Relaxed structures: amorphous Al55Mg45 oxide

A learned potential made each cell by melting and quenching, and set its density. DFT then relaxed only the atoms.

A cell of the glass (Al20Mg16O46), relaxed in r2SCAN:
82
Lattice="9.8457 0 0 0 9.8457 0 0 0 9.8457" pbc="T T T"
Al 2.969 8.71 0.039
O 6.461 1.244 0.189
Mg 4.964 6.901 0.219
O 6.785 8.058 0.393
Al 9.52 1.561 0.605
Mg 0.475 6.578 0.635
O 6.571 3.849 0.801
O 8.54 5.927 0.804
O 4.057 5.257 0.918
Mg 2.247 4.501 1.1
Mg 2.411 1.352 1.525
O 3.68 8.001 1.457
Al 5.341 4.543 1.84
O 0.683 0.645 1.982
O 8.548 2.334 1.952
Mg 6.544 1.802 2.124
Mg 8.06 4.525 2.14
O 1.477 5.996 2.215
O 2.093 3.109 2.494
Mg 6.965 8.281 2.507
O 4.997 3.085 2.74
Al 2.805 7.101 2.673
O 6.01 0.08 2.847
O 6.314 5.586 2.885
Mg 0.196 2.534 3.271
O 8.794 8.698 3.353
Al 0.557 9.409 3.361
O 3.434 1.023 3.517
Al 3.483 2.78 3.503
O 1.733 8.125 3.741
O 3.87 6.387 3.849
O 9.175 4.251 3.885
Mg 0.494 5.846 4.054
Al 4.923 0.196 4.193
Al 5.551 6.214 4.492
O 6.525 7.729 4.455
O 0.729 0.894 4.692
Al 8.13 8.204 4.926
O 3.22 3.148 5.174
O 9.083 6.818 5.341
O 5.732 1.323 5.36
Mg 2.876 7.385 5.359
O 3.903 9.169 5.426
Mg 2.687 0.887 5.505
Mg 8.179 4.153 5.691
O 6.143 4.74 5.72
O 1.614 5.593 5.794
O 8.263 9.569 6.067
Al 9.585 0.932 6.16
O 8.393 2.206 6.23
O 4.735 6.807 6.209
Mg 4.891 2.894 6.299
Al 2.414 4.146 6.363
Al 6.986 1.104 6.569
Al 9.838 6.477 6.872
Mg 4.868 8.53 7.025
Al 5.352 5.494 7.155
O 3.505 1.543 7.31
O 1.354 3.095 7.328
O 9.137 4.915 7.328
O 1.311 7.621 7.276
O 3.778 4.657 7.427
O 0.857 0.445 7.502
O 6.185 2.543 7.79
O 6.262 9.713 7.834
Mg 2.581 6.308 8.182
Al 2.027 1.639 8.297
O 8.857 7.464 8.268
Al 0.29 8.768 8.435
Al 0.204 3.904 8.474
O 6.22 6.009 8.593
Mg 4.875 1.196 8.692
O 3.861 7.799 8.656
O 8.79 2.865 9.198
Al 7.051 2.848 9.315
O 1.282 5.157 9.277
Al 7.676 6.667 9.339
Al 7.187 9.588 9.395
O 8.922 0.083 9.46
O 3.231 0.592 9.711
O 1.28 2.27 9.81
O 1.281 8.266 9.837

A cell of the glass (Al20Mg16O46), relaxed in r2SCAN:
82
Lattice="9.8457 0 0 0 9.8457 0 0 0 9.8457" pbc="T T T"
Mg 0.207 5.406 0.329
O 7.58 2.888 0.377
Mg 9.019 8.19 0.427
O 4.724 4.505 0.506
Mg 6.436 5.95 0.583
Al 1.982 7.932 0.591
Al 1.75 0.872 0.933
O 0.096 1.616 0.915
Mg 6.8 0.859 1.041
O 3.583 7.088 1.109
O 2.127 4.627 1.194
Al 4.586 8.668 1.244
O 0.637 7.042 1.462
Al 3.669 5.401 1.608
O 6.093 7.614 1.619
O 2.707 9.344 1.718
O 8.182 9.271 1.785
O 5.223 0.289 1.997
Al 7.837 3.551 2.03
O 9.479 4.124 1.964
O 6.747 4.883 2.296
O 2.097 2.103 2.444
Al 1.29 3.691 2.454
Mg 9.277 0.81 2.665
O 7.595 1.99 2.894
Al 7.32 8.094 2.86
Mg 3.651 0.932 3.056
Al 0.473 6.615 3.168
O 4.071 5.565 3.298
O 8.59 6.861 3.568
O 1.279 5.014 3.711
Al 5.803 5.486 3.665
O 1.543 7.603 4.126
Al 6.72 1.13 4.192
O 7.25 9.277 4.241
O 5.825 7.204 4.259
Mg 3.673 7.434 4.283
O 0.293 0.581 4.388
O 5.035 1.406 4.484
O 3.211 9.423 4.747
Al 1.394 9.178 4.936
O 6.529 4.668 5.011
Al 2.352 5.135 5.159
O 3.392 3.745 5.345
Mg 8.434 5.71 5.283
Al 6.652 8.15 5.5
Al 4.433 0.366 5.746
O 7.421 1.706 5.725
Mg 9.458 1.7 5.909
O 3.411 6.408 5.973
Al 7.089 3.41 6.113
O 8.752 3.938 6.193
O 0.96 5.475 6.316
O 7.682 7.091 6.443
O 5.722 9.258 6.491
O 1.208 2.592 6.595
O 1.028 8.871 6.614
Al 2.931 2.787 6.724
Mg 4.704 4.897 6.732
Mg 1.742 7.102 7.024
O 3.73 1.218 7.099
Al 0.383 4.048 7.14
O 6.077 3.67 7.432
Mg 7.069 0.557 7.686
O 3.332 4.005 7.899
O 8.911 1.449 7.991
Mg 0.059 9.578 8.105
Al 7.433 7.156 8.204
O 5.827 6.488 8.51
O 8.046 8.804 8.533
Al 4.154 0.734 8.8
Mg 4.027 7.044 8.839
O 0.194 3.91 8.88
O 2.054 6.943 8.903
O 5.813 1.267 9.089
Mg 5.86 3.26 9.239
O 4.222 8.927 9.323
Al 9.157 2.464 9.429
O 2.898 1.625 9.649
O 8.319 6.371 9.573
Mg 2.935 3.567 9.651
O 0.912 9.249 9.813

A cell of the glass (Al20Mg16O46), relaxed in r2SCAN:
82
Lattice="9.8457 0 0 0 9.8457 0 0 0 9.8457" pbc="T T T"
Mg 7.763 6.55 0.561
O 7.724 2.835 0.717
Al 0.992 7.211 0.774
O 1.091 5.491 0.964
O 5.139 1.234 1.103
Al 4.297 2.797 1.066
O 0.576 0.974 1.389
O 9.247 7.735 1.445
O 2.608 3.006 1.536
O 2.393 8.11 1.52
Al 3.955 7.226 1.556
Al 6.947 4.044 1.889
O 7.6 0.169 1.98
Mg 8.768 1.911 2.097
O 5.203 3.77 2.244
O 5.267 8.28 2.233
Al 5.824 0.126 2.308
O 7.598 5.604 2.255
Al 1.652 1.874 2.446
O 3.462 5.838 2.412
Mg 1.669 4.759 2.625
Al 8.713 8.815 2.715
O 0.37 2.673 3.319
O 7.543 3.045 3.273
Al 4.297 4.748 3.446
Mg 2.104 8.887 3.352
O 2.438 0.95 3.673
Mg 8.519 6.135 3.843
O 0.154 9.249 3.902
O 5.777 0.721 3.975
O 0.451 5.334 4.127
O 7.896 7.987 4.123
O 2.903 4.03 4.203
Mg 5.822 7.714 4.219
Al 6.802 2.074 4.529
O 5.265 5.755 4.493
O 3.676 8.511 4.536
Mg 9.046 3.671 4.63
Mg 3.988 0.682 4.804
Mg 0.685 1.488 4.952
Al 1.748 4.801 5.248
O 8.362 1.824 5.367
O 5.698 3.068 5.466
O 7.778 5.148 5.459
Al 9.237 8.73 5.503
Al 6.063 4.795 5.734
O 2.535 6.231 5.95
Al 3.776 7.491 5.94
O 0.788 3.436 6.003
O 5.505 7.675 6.312
O 0.699 0.116 6.392
O 9.811 7.305 6.488
O 3.552 1.221 6.618
O 7.895 9.168 6.679
Mg 8.403 5.997 7.111
Al 2.281 0.168 7.217
Mg 8.144 1.217 7.187
Mg 4.86 2.653 7.298
O 2.89 8.275 7.3
O 5.409 4.896 7.36
Al 1.53 6.879 7.418
Al 6.536 8.345 7.559
Al 0.484 3.809 7.695
O 8.673 4.276 8.008
O 1.513 5.178 7.986
O 6.667 2.237 8.159
Mg 9.194 8.565 8.261
O 7.649 7.243 8.483
O 5.738 9.34 8.737
O 8.947 0.571 8.913
O 0.963 2.73 8.936
O 0.885 7.615 8.929
O 2.215 0.314 8.958
Al 7.421 3.596 8.998
Al 5.007 5.271 9.027
Mg 3.836 8.813 9.061
O 4.11 3.734 9.379
Al 0.722 1.091 9.504
Mg 6.85 0.9 9.694
Mg 2.087 4.211 9.715
O 4.312 6.797 9.677
O 6.562 4.933 9.826

A cell of the glass (Al20Mg16O46), relaxed in r2SCAN:
82
Lattice="9.8457 0 0 0 9.8457 0 0 0 9.8457" pbc="T T T"
O 1.945 3.142 0.23
O 6.226 9.182 0.182
O 4.438 4.552 0.353
O 6.946 6.18 0.465
O 4.501 1.759 0.614
O 3.616 7.017 1.068
O 9.733 6.391 1.432
Mg 0.118 8.481 1.367
Al 8.739 1.754 1.466
O 0.172 0.567 1.613
Al 3.844 5.403 1.773
Al 6.693 9.159 1.814
Al 1.364 3.377 1.88
Al 8.003 6.408 1.857
Al 3.768 1.284 2.125
O 9.509 3.18 2.112
O 8.083 8.196 2.24
O 2.893 9.633 2.221
O 7.309 0.965 2.291
O 2.281 4.804 2.385
Al 3.806 8.144 2.424
O 2.294 2.119 2.851
Mg 1.286 6.429 2.889
O 5.454 8.56 2.897
Al 1.26 0.514 3.028
O 5.012 5.103 2.99
O 7.671 5.667 3.41
O 0.794 8.61 3.415
O 4.803 1.561 3.463
O 3.042 7.162 3.632
Al 6.489 1.551 3.742
Mg 8.883 9.294 4.095
O 7.076 3.087 4.219
Al 6.213 4.671 4.246
O 0.198 1.139 4.454
Mg 3.873 5.614 4.543
Mg 3.481 2.412 4.654
O 0.661 6.15 4.734
Mg 6.259 8.107 4.688
Al 8.749 6.03 4.77
O 7.065 0.271 4.87
Mg 8.879 2.907 5.105
Mg 1.827 7.865 5.103
O 8.271 7.692 5.245
O 4.632 3.858 5.263
O 5.751 6.21 5.315
O 3.025 0.84 5.763
O 8.45 4.705 5.795
Mg 1.209 1.428 6.164
O 3.107 6.514 6.177
O 5.08 8.602 6.209
Mg 1.509 5.349 6.341
O 1.329 3.391 6.364
Al 7.086 0.607 6.622
Al 4.759 6.921 6.618
O 0.677 8.533 6.691
O 8.257 1.913 6.802
Al 4.113 0.057 6.893
Al 8.858 7.968 6.913
Mg 5.072 3.231 7.048
O 5.533 1.172 7.375
O 7.694 9.105 7.551
Mg 8.141 4.681 7.654
O 3.388 3.099 8.008
O 8.571 6.64 8.039
O 0.737 1.053 8.099
O 3.12 9.07 8.099
Al 1.595 3.656 8.249
O 6.358 4.12 8.224
Al 1.366 9.256 8.212
O 5.128 6.679 8.327
Al 9.111 2.023 8.352
O 1.765 5.49 8.358
O 9.62 3.698 8.543
Mg 6.859 7.781 8.881
Mg 3.02 7.17 9.016
Al 5.763 5.311 9.326
Mg 0.231 6.231 9.316
Mg 6.129 1.153 9.425
O 1.013 8.103 9.474
O 8.037 1.698 9.688
Al 3.652 3.063 9.693

A cell of the glass (Al18Mg16O43), relaxed in r2SCAN:
77
Lattice="9.6399 0 0 0 9.6399 0 0 0 9.6399" pbc="T T T"
O 4.775 8.855 0.309
O 3.056 6.421 0.429
O 5.963 5.125 0.516
Al 8.907 1.936 0.607
O 5.748 1.99 0.616
Al 2.621 2.121 0.73
Al 1.451 7.22 0.732
O 2.649 3.897 0.826
Mg 5.467 7.111 1.024
O 0.987 1.691 1.085
O 7.359 7.668 1.339
Al 4.922 0.612 1.379
Al 6.224 3.562 1.359
O 0.296 6.046 1.353
O 8.59 0.43 1.72
O 7.977 3.187 1.669
Mg 3.958 5.046 1.956
O 3.519 1.386 2.106
Mg 1.188 4.503 2.068
O 1.914 8.223 2.135
Mg 0.889 0.27 2.399
Al 7.51 9.003 2.51
Mg 8.552 6.561 2.55
O 5.164 3.75 2.765
O 4.706 6.779 2.787
O 5.809 9.475 2.772
Al 3.015 7.265 3.13
O 2.411 5.592 3.232
Al 8.393 3.603 3.355
O 0.509 3.497 3.598
O 7.767 5.226 3.733
O 8.558 8.225 3.694
Mg 4.169 2.413 3.815
O 0.616 0.756 4.249
Mg 5.961 6.019 4.194
Al 5.026 9.064 4.38
O 7.646 2.633 4.548
O 3.336 8.436 4.483
O 5.197 1.092 4.95
Mg 1.884 4.728 4.946
Al 9.364 9.098 5
Al 1.012 2.264 5.115
O 2.733 2.861 5.108
O 6.052 7.89 5.2
Al 6.783 1.543 5.548
O 5.629 4.994 5.798
O 7.945 0.144 5.919
Mg 7.395 4.2 5.936
O 2.943 6.151 5.922
O 0.695 7.951 5.95
Al 2.472 7.836 5.96
O 0.431 3.72 6.16
Al 6.851 8.507 6.67
O 1.082 1.317 6.771
Al 4.355 5.546 6.807
O 6.99 2.492 7.003
Mg 2.868 2.496 7.123
Mg 8.901 1.773 7.419
O 8.261 5.277 7.368
O 3.001 8.595 7.417
O 5.679 9.532 7.468
Mg 9.599 7.031 7.616
Al 0.024 4.339 7.773
O 3.608 4.269 7.796
O 5.076 6.792 7.924
O 7.766 7.733 7.94
Mg 1.695 0.14 8.245
Al 4.515 8.469 8.246
O 1.173 5.551 8.287
Mg 6.307 1.442 8.487
Mg 6.828 5.941 8.482
O 3.047 1.488 8.813
O 9.388 3.076 8.88
O 8.138 0.889 8.95
Al 2.665 5.031 9.055
O 0.67 8.28 9.166
Mg 8.387 8.735 9.577

A cell of the glass (Al20Mg16O46), relaxed in r2SCAN:
82
Lattice="9.8457 0 0 0 9.8457 0 0 0 9.8457" pbc="T T T"
Al 4.941 0.374 0.113
O 5.836 6.539 0.145
O 5.431 2.026 0.185
Al 7.176 2.294 0.217
O 0.525 2.804 0.227
Mg 3.77 3.181 0.203
Al 6.481 8.154 0.329
Mg 9.692 0.884 0.355
O 3.311 5.153 0.412
O 0.459 6.201 0.523
Al 0.031 7.93 1.187
O 8 7.914 1.177
Al 2.026 5.932 1.351
O 5.401 9.111 1.356
O 2.178 7.695 1.558
O 7.953 1.927 1.751
Mg 6.489 5.601 1.798
Mg 1.38 2.895 1.994
O 3.311 2.809 2.123
O 0.116 9.685 2.091
O 8.32 4.732 2.348
O 5.935 3.864 2.546
O 1.389 4.832 2.623
Al 7.542 3.222 2.88
O 9.603 7.187 2.963
Al 8.805 0.897 3.142
Al 9.677 5.434 3.143
Al 7.921 7.827 3.114
O 6.384 6.951 3.228
Mg 2.109 8.814 3.154
Al 4.387 3.555 3.285
Mg 5.392 8.925 3.302
O 0.198 2.297 3.376
O 7.44 9.494 3.53
O 3.683 0.006 3.764
O 3.777 5.042 3.973
O 7.688 2.239 4.269
O 2.199 7.39 4.464
Mg 1.915 4.335 4.602
O 9.534 0.245 4.849
O 4.613 2.606 4.867
O 0.021 5.218 4.91
Al 3.46 1.216 4.987
O 8.183 7.573 5.045
Al 0.342 1.878 5.1
Al 3.474 6.399 5.103
O 2.077 2.314 5.214
Mg 0.371 7.328 5.154
Mg 6.624 6.386 5.253
Al 7.996 9.292 5.427
Mg 6.319 1.945 5.499
O 4.917 7.189 5.711
O 6.392 0.04 6.04
O 2.667 5.245 6.257
O 9.516 2.823 6.383
Al 9.138 4.521 6.397
O 7.401 4.907 6.51
O 3.684 0.455 6.581
Mg 3.789 3.739 6.779
Mg 4.833 8.725 6.897
O 0.815 7.719 6.98
O 8.442 9.356 7.185
O 6.504 2.294 7.388
O 1.058 0.813 7.748
Mg 1.675 6.178 7.704
Al 7.12 0.559 7.763
Al 0.204 9.102 7.777
Al 2.767 1.052 7.925
Al 6.641 4 7.864
O 0.197 4.822 7.897
Mg 0.802 2.839 8.072
O 5.015 4.654 8.069
O 2.883 2.773 8.214
O 3.384 7.207 8.431
O 5.951 9.245 8.711
Al 4.416 5.97 9.115
O 8.023 1.056 9.196
O 3.307 0.28 9.41
O 7.486 3.935 9.433
O 0.466 8.849 9.518
Mg 2.444 8.424 9.634
Mg 9.352 4.59 9.788
